Relaxed surfaces of CaMgAsO4F (C2/c)

Miller indices refer to the conventional cell with roughly a = 6.7 Å, b = 8.9 Å, c = 7.0 Å, beta = 113.1°. A slab's termination, or an adsorbate's site, needn't be the most stable one. Unless it was free, the lattice is the bulk crystal's, which may come from another functional.

A (100) slab with H added as an adsorbate (6 As, 6 Ca, 6 F, 1 H, 6 Mg and 24 O atoms), relaxed in RPBE with the first 30 atoms held:
49
Lattice="7.3341 0 0 0 9.1309 0 0 0 23.6167" pbc="T T F"
O 4.709 3.942 6.3
O 1.042 5.189 6.3
O 6.889 2.038 6.832
O 3.222 7.093 6.832
F 1.917 0.723 6.987
F 5.584 8.407 6.987
Ca 1.695 3.146 7.34
Ca 5.362 5.985 7.34
As 5.504 2.912 7.394
As 1.837 6.219 7.394
Mg 0.012 0.127 7.486
Mg 3.679 9.004 7.486
O 4.339 1.803 8.067
O 0.672 7.328 8.067
O 6.153 4.025 8.562
O 2.486 5.106 8.562
O 7.049 0.528 9.454
O 3.382 8.603 9.454
O 1.686 2.562 9.812
O 5.353 6.568 9.812
As 0.451 1.623 10.558
Ca 4.118 1.553 10.558
F 4.118 3.811 10.558
Mg 2.285 4.565 10.558
Mg 5.952 4.565 10.558
F 0.451 5.319 10.558
As 4.118 7.508 10.558
Ca 0.451 7.578 10.558
O 6.55 2.562 11.304
O 2.883 6.568 11.304
O 1.169 0.506 11.656
O 4.858 8.61 11.653
O 5.756 5.091 12.546
O 2.19 4.085 12.661
O 3.938 1.834 13.053
O 0.258 7.271 13.113
Mg 0.821 0.123 13.624
Mg 4.53 9.027 13.615
Ca 6.512 3.118 13.726
As 6.337 6.203 13.744
Ca 2.634 6.146 13.753
As 2.714 2.901 13.854
F 2.612 8.494 14.145
F 6.277 0.686 14.162
O 1.206 2.034 14.2
O 4.968 7.123 14.233
O 7.073 5.163 14.869
O 3.328 4.552 15.244
H 3.024 4.267 16.122

A (100) slab with H added as an adsorbate (6 As, 6 Ca, 6 F, 1 H, 6 Mg and 24 O atoms, net moment 1 μB), relaxed in RPBE with the first 30 atoms held:
49
Lattice="7.3341 0 0 0 9.1309 0 0 0 23.6167" pbc="T T F"
O 4.709 3.942 6.3
O 1.042 5.189 6.3
O 6.889 2.038 6.832
O 3.222 7.093 6.832
F 1.917 0.723 6.987
F 5.584 8.407 6.987
Ca 1.695 3.146 7.34
Ca 5.362 5.985 7.34
As 5.504 2.912 7.394
As 1.837 6.219 7.394
Mg 0.012 0.127 7.486
Mg 3.679 9.004 7.486
O 4.339 1.803 8.067
O 0.672 7.328 8.067
O 6.153 4.025 8.562
O 2.486 5.106 8.562
O 7.049 0.528 9.454
O 3.382 8.603 9.454
O 1.686 2.562 9.812
O 5.353 6.568 9.812
As 0.451 1.623 10.558
Ca 4.118 1.553 10.558
F 4.118 3.811 10.558
Mg 2.285 4.565 10.558
Mg 5.952 4.565 10.558
F 0.451 5.319 10.558
As 4.118 7.508 10.558
Ca 0.451 7.578 10.558
O 6.55 2.562 11.304
O 2.883 6.568 11.304
O 1.167 0.502 11.654
O 4.858 8.61 11.652
O 5.757 5.096 12.543
O 2.203 4.087 12.667
O 3.933 1.836 13.043
O 0.259 7.269 13.12
Mg 0.817 0.128 13.623
Mg 4.526 9.032 13.613
Ca 6.501 3.121 13.725
Ca 2.644 6.152 13.745
As 6.335 6.202 13.747
As 2.713 2.897 13.857
F 2.611 8.501 14.144
F 6.271 0.686 14.164
O 1.195 2.039 14.184
O 4.967 7.128 14.232
O 7.06 5.158 14.874
O 3.378 4.557 15.211
H 3.129 4.266 16.103

A (100) slab (6 As, 6 Ca, 6 F, 6 Mg and 24 O atoms), relaxed in RPBE with the first 30 atoms held:
48
Lattice="7.3341 0 0 0 9.1309 0 0 0 23.6167" pbc="T T F"
O 4.709 3.942 6.3
O 1.042 5.189 6.3
O 6.889 2.038 6.832
O 3.222 7.093 6.832
F 1.917 0.723 6.987
F 5.584 8.407 6.987
Ca 1.695 3.146 7.34
Ca 5.362 5.985 7.34
As 5.504 2.912 7.394
As 1.837 6.219 7.394
Mg 0.012 0.127 7.486
Mg 3.679 9.004 7.486
O 4.339 1.803 8.067
O 0.672 7.328 8.067
O 6.153 4.025 8.562
O 2.486 5.106 8.562
O 7.049 0.528 9.454
O 3.382 8.603 9.454
O 1.686 2.562 9.812
O 5.353 6.568 9.812
As 0.451 1.623 10.558
Ca 4.118 1.553 10.558
F 4.118 3.811 10.558
Mg 2.285 4.565 10.558
Mg 5.952 4.565 10.558
F 0.451 5.319 10.558
As 4.118 7.508 10.558
Ca 0.451 7.578 10.558
O 6.55 2.562 11.304
O 2.883 6.568 11.304
O 1.189 0.529 11.662
O 4.855 8.603 11.662
O 2.082 4.024 12.552
O 5.75 5.103 12.555
O 0.226 7.328 13.047
O 3.896 1.804 13.053
Mg 0.887 0.125 13.63
Mg 4.554 9.002 13.631
As 2.729 2.912 13.723
As 6.397 6.218 13.721
Ca 6.542 3.144 13.775
Ca 2.868 5.984 13.782
F 6.316 0.724 14.127
F 2.649 8.408 14.134
O 1.346 2.037 14.285
O 5.012 7.091 14.284
O 3.518 3.946 14.817
O 7.195 5.19 14.815

A (100) slab (8 As, 8 Ca, 8 F, 8 Mg and 32 O atoms), relaxed in r2SCAN:
64
Lattice="7.1194 0 0 0 8.9474 0 0 0 26.4662" pbc="T T F"
O 4.497 3.863 7.583
O 0.937 5.085 7.583
O 6.684 1.993 8.06
O 3.124 6.955 8.06
F 1.854 0.694 8.26
F 5.413 8.253 8.26
As 5.336 2.855 8.623
Ca 1.749 3.055 8.557
Ca 5.309 5.892 8.557
As 1.776 6.092 8.623
Mg 0.006 0.135 8.733
Mg 3.566 8.812 8.733
O 4.187 1.766 9.287
O 0.628 7.182 9.287
O 5.99 3.933 9.767
O 2.43 5.014 9.767
O 6.811 0.531 10.657
O 3.251 8.416 10.657
O 1.638 2.532 10.941
O 5.198 6.416 10.941
Ca 4.052 1.502 11.69
As 0.445 1.618 11.72
F 3.971 3.733 11.726
Mg 2.187 4.457 11.682
Mg 5.747 4.49 11.682
F 0.411 5.215 11.726
As 4.005 7.329 11.72
Ca 0.492 7.446 11.69
O 6.332 2.561 12.399
O 2.772 6.387 12.399
O 1.215 0.596 12.82
O 4.774 8.351 12.82
O 1.876 3.877 13.646
O 5.436 5.07 13.646
O 3.878 1.913 14.067
O 0.319 7.034 14.067
F 6.24 0.741 14.741
As 2.646 2.855 14.746
As 6.206 6.092 14.746
F 2.68 8.206 14.741
Mg 0.904 0.017 14.784
Ca 6.158 2.972 14.776
Ca 2.599 5.975 14.776
Mg 4.464 8.931 14.784
O 1.453 1.942 15.525
O 5.012 7.006 15.525
O 3.4 3.943 15.809
O 6.959 5.005 15.809
O 4.221 0.54 16.7
O 0.661 8.407 16.7
O 6.023 2.708 17.18
O 2.463 6.24 17.18
Mg 3.085 4.338 17.734
Mg 6.645 4.609 17.734
As 4.874 1.618 17.843
As 1.315 7.329 17.843
Ca 1.342 1.418 17.909
Ca 4.902 7.529 17.909
F 1.237 3.78 18.206
F 4.797 5.168 18.206
O 3.527 2.481 18.407
O 7.086 6.466 18.407
O 5.713 0.611 18.883
O 2.154 8.336 18.883

A (001) slab (8 As, 8 Ca, 8 F, 8 Mg and 32 O atoms), relaxed in r2SCAN:
64
Lattice="6.7202 0 0 0 8.9474 0 0 0 28.0724" pbc="T T F"
Mg 0.22 8.896 7.966
O 5.44 3.878 8.098
O 1.994 8.368 8.112
O 0.434 1.743 8.407
O 3.773 6.3 8.4
F 5.805 7.991 9.063
As 6 2.746 9.151
F 2.511 3.564 9.152
As 2.645 7.194 9.178
Ca 2.544 1.454 9.492
Ca 5.627 5.682 9.489
O 4.837 1.681 9.827
O 1.383 6.299 9.91
O 3.244 8.196 10.442
O 6.609 3.613 10.498
Mg 1.902 4.398 10.713
Mg 5.236 8.828 10.801
O 0.507 0.562 11.242
O 3.89 5.06 11.271
O 2.384 2.507 11.668
O 5.725 7 11.651
Ca 4.708 2.935 12.322
Ca 1.351 7.385 12.257
F 4.581 0.698 12.396
As 1.222 1.54 12.446
F 1.243 5.147 12.363
As 4.592 6.038 12.481
O 0.135 2.476 13.34
O 3.487 6.968 13.349
O 1.936 0.42 13.478
O 5.335 4.928 13.5
Mg 3.849 0.007 14.049
Mg 0.541 4.467 14.023
O 2.454 4.054 14.595
O 5.775 8.493 14.573
O 4.255 1.998 14.732
O 0.903 6.454 14.724
As 3.168 2.934 15.627
As 6.518 7.383 15.591
F 6.53 3.776 15.677
F 3.147 8.274 15.709
Ca 6.402 1.539 15.75
Ca 3.039 6.036 15.816
O 2.006 1.967 16.404
O 5.385 6.421 16.421
O 3.883 3.912 16.831
O 0.5 8.361 16.801
Mg 5.874 4.593 17.272
Mg 2.488 0.076 17.36
O 4.502 0.861 17.574
O 1.146 5.225 17.63
O 6.273 2.793 18.245
O 3.007 7.122 18.163
Ca 1.846 3.02 18.581
Ca 5.483 7.739 18.583
F 1.879 0.91 18.921
As 5.11 1.728 18.922
As 1.745 6.228 18.895
F 5.305 5.43 19.01
O 3.956 2.731 19.666
O 0.617 7.121 19.672
O 5.67 0.596 19.975
O 2.396 5.053 19.961
Mg 4.17 4.525 20.106

A (100) slab (12 As, 12 Ca, 12 F, 12 Mg and 48 O atoms), relaxed in r2SCAN with the first 32 atoms held:
96
Lattice="7.1194 0 0 0 8.9474 0 0 0 32.6264" pbc="T T F"
O 1.927 3.921 13.67
O 5.487 5.026 13.67
O 3.871 1.929 14.084
O 0.311 7.018 14.084
Mg 0.874 0 14.773
Mg 4.434 0 14.773
F 6.214 0.726 14.773
As 2.654 2.877 14.773
Ca 6.214 2.966 14.773
Ca 2.654 5.981 14.773
As 6.214 6.071 14.773
F 2.654 8.221 14.773
O 1.437 1.929 15.462
O 4.997 7.018 15.462
O 3.381 3.921 15.876
O 6.94 5.026 15.876
O 4.144 0.553 16.75
O 0.584 8.395 16.75
O 6.088 2.544 17.165
O 2.528 6.403 17.165
Ca 1.311 1.507 17.853
As 4.871 1.597 17.853
F 1.311 3.747 17.853
Mg 3.091 4.474 17.853
Mg 6.651 4.474 17.853
F 4.871 5.2 17.853
As 1.311 7.35 17.853
Ca 4.871 7.44 17.853
O 3.654 2.544 18.542
O 0.094 6.403 18.542
O 5.598 0.553 18.956
O 2.038 8.395 18.956
O 4.516 3.872 7.591
O 0.956 5.076 7.591
O 6.696 1.995 8.064
O 3.137 6.952 8.064
F 1.865 0.694 8.255
F 5.425 8.254 8.255
As 5.35 2.859 8.63
Ca 1.766 3.053 8.567
Ca 5.326 5.894 8.567
As 1.79 6.088 8.63
Mg 0.018 0.133 8.726
Mg 3.578 8.814 8.726
O 4.195 1.771 9.286
O 0.635 7.176 9.286
O 6.004 3.933 9.778
O 2.444 5.015 9.778
O 6.815 0.53 10.645
O 3.255 8.418 10.645
O 1.658 2.52 10.962
O 5.217 6.427 10.962
Ca 4.04 1.512 11.696
As 0.449 1.604 11.717
F 3.985 3.739 11.725
Mg 2.203 4.463 11.697
Mg 5.763 4.485 11.697
F 0.425 5.208 11.725
As 4.009 7.344 11.717
Ca 0.48 7.435 11.696
O 6.346 2.55 12.405
O 2.786 6.397 12.405
O 1.198 0.563 12.815
O 4.758 8.384 12.815
O 6.327 3.911 19.812
O 2.767 5.037 19.812
O 1.179 1.923 20.221
O 4.738 7.024 20.221
Mg 5.322 0.011 20.93
F 3.54 0.734 20.901
As 7.075 2.87 20.909
Ca 3.485 2.962 20.93
Ca 7.045 5.986 20.93
As 3.516 6.077 20.909
F 7.099 8.213 20.901
Mg 1.762 8.937 20.93
O 5.867 1.954 21.664
O 2.307 6.994 21.664
O 0.71 3.944 21.982
O 4.27 5.003 21.982
O 1.521 0.541 22.849
O 5.08 8.406 22.849
O 3.33 2.702 23.34
O 6.89 6.245 23.34
Mg 0.387 4.34 23.901
Mg 3.947 4.607 23.901
As 2.175 1.615 23.997
As 5.734 7.333 23.997
Ca 5.758 1.42 24.059
Ca 2.199 7.527 24.059
F 5.66 3.78 24.371
F 2.1 5.167 24.371
O 0.828 2.478 24.563
O 4.388 6.469 24.563
O 3.009 0.602 25.036
O 6.568 8.345 25.036

A (100) slab with H added as an adsorbate (6 As, 6 Ca, 6 F, 1 H, 6 Mg and 24 O atoms, net moment 1 μB), relaxed in RPBE with the first 30 atoms held:
49
Lattice="7.334 0 0 0 9.1308 0 0 0 23.6166" pbc="T T F"
O 4.713 3.944 6.296
O 1.046 5.186 6.296
O 6.89 2.039 6.833
O 3.223 7.091 6.833
F 1.917 0.719 6.981
F 5.584 8.411 6.981
Ca 1.699 3.144 7.337
Ca 5.366 5.986 7.337
As 5.505 2.914 7.392
As 1.838 6.216 7.392
Mg 0.012 0.127 7.484
Mg 3.679 9.004 7.484
O 4.336 1.807 8.062
O 0.669 7.324 8.062
O 6.151 4.027 8.561
O 2.484 5.104 8.561
O 7.051 0.526 9.453
O 3.384 8.605 9.453
O 1.688 2.561 9.814
O 5.355 6.57 9.814
As 0.451 1.621 10.558
Ca 4.118 1.555 10.558
F 4.118 3.813 10.558
Mg 2.285 4.565 10.558
Mg 5.952 4.565 10.558
F 0.451 5.318 10.558
As 4.118 7.51 10.558
Ca 0.451 7.576 10.558
O 6.548 2.561 11.302
O 2.881 6.57 11.302
O 1.183 0.531 11.659
O 4.823 8.577 11.715
O 2.062 3.986 12.506
O 5.832 5.089 12.628
O 0.359 7.294 12.984
O 3.879 1.828 13.062
Mg 0.803 0.142 13.597
As 2.687 2.922 13.72
Ca 6.564 3.103 13.716
Mg 4.396 9.047 13.658
Ca 2.521 5.98 13.828
As 6.576 6.164 13.801
F 6.247 0.661 14.13
F 2.497 8.543 14.186
O 1.291 2.042 14.257
O 4.581 7.2 14.593
O 0.298 5.076 14.678
O 3.432 3.959 14.835
H 4.791 7.164 15.541

A (100) slab (8 As, 8 Ca, 8 F, 8 Mg and 32 O atoms), relaxed in r2SCAN+rVV10:
64
Lattice="7.0188 0 0 0 8.9248 0 0 0 26.389" pbc="T T F"
O 4.385 3.845 7.586
O 0.876 5.08 7.586
O 6.603 1.996 8.018
O 3.094 6.929 8.018
F 1.843 0.69 8.207
F 5.352 8.235 8.207
Ca 1.792 3.048 8.515
Ca 5.301 5.877 8.515
As 5.263 2.847 8.607
As 1.754 6.078 8.607
Mg 0.016 0.147 8.704
Mg 3.526 8.778 8.704
O 4.124 1.752 9.272
O 0.614 7.173 9.272
O 5.926 3.919 9.745
O 2.417 5.005 9.745
O 6.692 0.54 10.624
O 3.182 8.385 10.624
O 1.633 2.526 10.892
O 5.142 6.399 10.892
Ca 3.984 1.486 11.661
As 0.443 1.62 11.68
F 3.914 3.712 11.703
Mg 2.153 4.444 11.651
Mg 5.663 4.481 11.651
F 0.404 5.213 11.703
As 3.953 7.305 11.68
Ca 0.475 7.439 11.661
O 6.241 2.564 12.369
O 2.731 6.361 12.369
O 1.228 0.603 12.776
O 4.737 8.322 12.776
O 1.826 3.859 13.613
O 5.335 5.066 13.613
O 3.832 1.899 14.02
O 0.322 7.026 14.02
Mg 0.901 0.018 14.738
F 6.159 0.75 14.686
As 2.61 2.842 14.709
Ca 6.088 2.976 14.728
Ca 2.579 5.949 14.728
As 6.12 6.083 14.709
F 2.65 8.175 14.686
Mg 4.41 8.906 14.738
O 1.421 1.936 15.497
O 4.93 6.989 15.497
O 3.381 3.923 15.765
O 6.89 5.002 15.765
O 4.147 0.543 16.644
O 0.637 8.382 16.644
O 5.949 2.711 17.117
O 2.439 6.214 17.117
Mg 3.037 4.316 17.685
Mg 6.547 4.609 17.685
As 4.809 1.615 17.782
As 1.3 7.31 17.782
Ca 1.262 1.415 17.874
Ca 4.771 7.51 17.874
F 1.211 3.773 18.182
F 4.721 5.152 18.182
O 3.469 2.467 18.371
O 6.979 6.458 18.371
O 5.688 0.617 18.803
O 2.178 8.307 18.803

A (001) slab (8 As, 8 Ca, 8 F, 8 Mg and 32 O atoms), relaxed in r2SCAN+rVV10:
64
Lattice="6.6663 0 0 0 8.9248 0 0 0 27.9069" pbc="T T F"
Mg 1.623 0.06 7.873
O 3.398 0.58 8.049
O 0.14 5.051 8.036
O 5.165 2.656 8.332
O 1.838 7.196 8.329
F 0.506 0.956 8.995
As 4.039 1.763 9.112
F 3.908 5.385 9.079
As 0.691 6.191 9.083
Ca 0.348 3.259 9.434
Ca 3.918 7.492 9.44
O 2.773 2.658 9.832
O 6.2 7.259 9.759
O 4.628 0.772 10.391
O 1.305 5.339 10.439
Mg 3.31 4.546 10.638
Mg 6.616 0.123 10.726
O 5.282 3.877 11.195
O 1.932 8.36 11.162
O 0.444 1.94 11.583
O 3.796 6.419 11.604
Ca 2.765 1.558 12.184
Ca 6.094 5.997 12.245
F 2.651 3.793 12.279
F 5.966 8.231 12.315
As 5.977 2.902 12.41
As 2.635 7.387 12.378
O 4.877 1.973 13.28
O 1.551 6.453 13.272
O 0.045 4.01 13.436
O 3.339 8.507 13.416
Mg 1.967 4.469 13.939
Mg 5.249 8.918 13.967
O 0.505 0.452 14.471
O 3.877 4.881 14.491
O 2.34 2.49 14.627
O 5.665 6.935 14.635
As 1.239 1.56 15.496
As 4.581 6 15.529
F 4.565 0.67 15.628
F 1.25 5.156 15.592
Ca 4.452 2.905 15.723
Ca 1.122 7.39 15.662
O 0.106 2.522 16.324
O 3.42 6.968 16.303
O 1.935 0.586 16.712
O 5.284 5.027 16.745
Mg 0.6 4.339 17.181
Mg 3.907 8.841 17.269
O 2.588 3.69 17.516
O 5.911 8.048 17.468
O 4.443 1.804 18.075
O 1.016 6.129 18.148
Ca 0.202 1.203 18.473
Ca 3.298 5.895 18.466
As 3.177 2.7 18.795
As 6.525 7.196 18.824
F 3.308 8.002 18.828
F 0.044 3.506 18.912
O 2.051 1.807 19.575
O 5.378 6.191 19.578
O 3.818 3.882 19.858
O 0.41 8.336 19.871
Mg 5.593 4.403 20.034

A (100) slab (12 As, 12 Ca, 12 F, 12 Mg and 48 O atoms), relaxed in r2SCAN+rVV10 with the first 32 atoms held:
96
Lattice="7.0188 0 0 0 8.9248 0 0 0 32.5088" pbc="T T F"
O 1.861 3.904 13.63
O 5.37 5.021 13.63
O 3.835 1.916 14.023
O 0.325 7.009 14.023
Mg 0.866 0 14.724
Mg 4.375 0 14.724
F 6.13 0.735 14.724
As 2.621 2.864 14.724
Ca 6.13 2.972 14.724
Ca 2.621 5.953 14.724
As 6.13 6.061 14.724
F 2.621 8.19 14.724
O 1.407 1.916 15.426
O 4.916 7.009 15.426
O 3.381 3.904 15.819
O 6.89 5.021 15.819
O 4.048 0.559 16.69
O 0.539 8.366 16.69
O 6.022 2.547 17.083
O 2.513 6.378 17.083
Ca 1.299 1.491 17.784
As 4.808 1.599 17.784
F 1.299 3.727 17.784
Mg 3.054 4.462 17.784
Mg 6.563 4.462 17.784
F 4.808 5.198 17.784
As 1.299 7.326 17.784
Ca 4.808 7.434 17.784
O 3.594 2.547 18.485
O 0.085 6.378 18.485
O 5.568 0.559 18.879
O 2.059 8.366 18.879
O 4.401 3.853 7.583
O 0.892 5.072 7.583
O 6.614 2 8.018
O 3.105 6.925 8.018
F 1.851 0.688 8.194
F 5.361 8.237 8.194
Ca 1.804 3.045 8.516
Ca 5.313 5.88 8.516
As 5.273 2.851 8.604
As 1.764 6.074 8.604
Mg 0.026 0.145 8.69
Mg 3.536 8.78 8.69
O 4.128 1.756 9.263
O 0.619 7.169 9.263
O 5.931 3.922 9.748
O 2.421 5.003 9.748
O 6.695 0.538 10.606
O 3.186 8.387 10.606
O 1.648 2.517 10.908
O 5.157 6.408 10.908
Ca 3.978 1.497 11.656
As 0.445 1.606 11.673
F 3.922 3.718 11.696
Mg 2.164 4.449 11.658
Mg 5.673 4.475 11.658
F 0.413 5.207 11.696
As 3.955 7.318 11.673
Ca 0.469 7.428 11.656
O 6.251 2.553 12.369
O 2.741 6.372 12.369
O 1.209 0.573 12.768
O 4.718 8.352 12.768
O 6.22 3.89 19.741
O 2.711 5.035 19.741
O 1.179 1.909 20.14
O 4.688 7.016 20.14
F 3.507 0.744 20.813
As 6.984 2.856 20.835
As 3.474 6.069 20.835
F 7.016 8.181 20.813
Mg 5.265 0.013 20.85
Ca 3.451 2.966 20.853
Ca 6.961 5.959 20.853
Mg 1.756 8.912 20.85
O 5.781 1.946 21.601
O 2.272 6.979 21.601
O 0.734 3.924 21.903
O 4.243 5.001 21.903
O 1.498 0.541 22.76
O 5.008 8.384 22.76
O 3.301 2.706 23.246
O 6.811 6.219 23.246
Mg 0.384 4.317 23.819
Mg 3.893 4.608 23.819
As 2.156 1.612 23.905
As 5.665 7.313 23.905
Ca 5.625 1.417 23.993
Ca 2.116 7.508 23.993
F 5.578 3.774 24.315
F 2.068 5.151 24.315
O 0.815 2.463 24.491
O 4.324 6.462 24.491
O 3.028 0.61 24.926
O 6.538 8.315 24.926
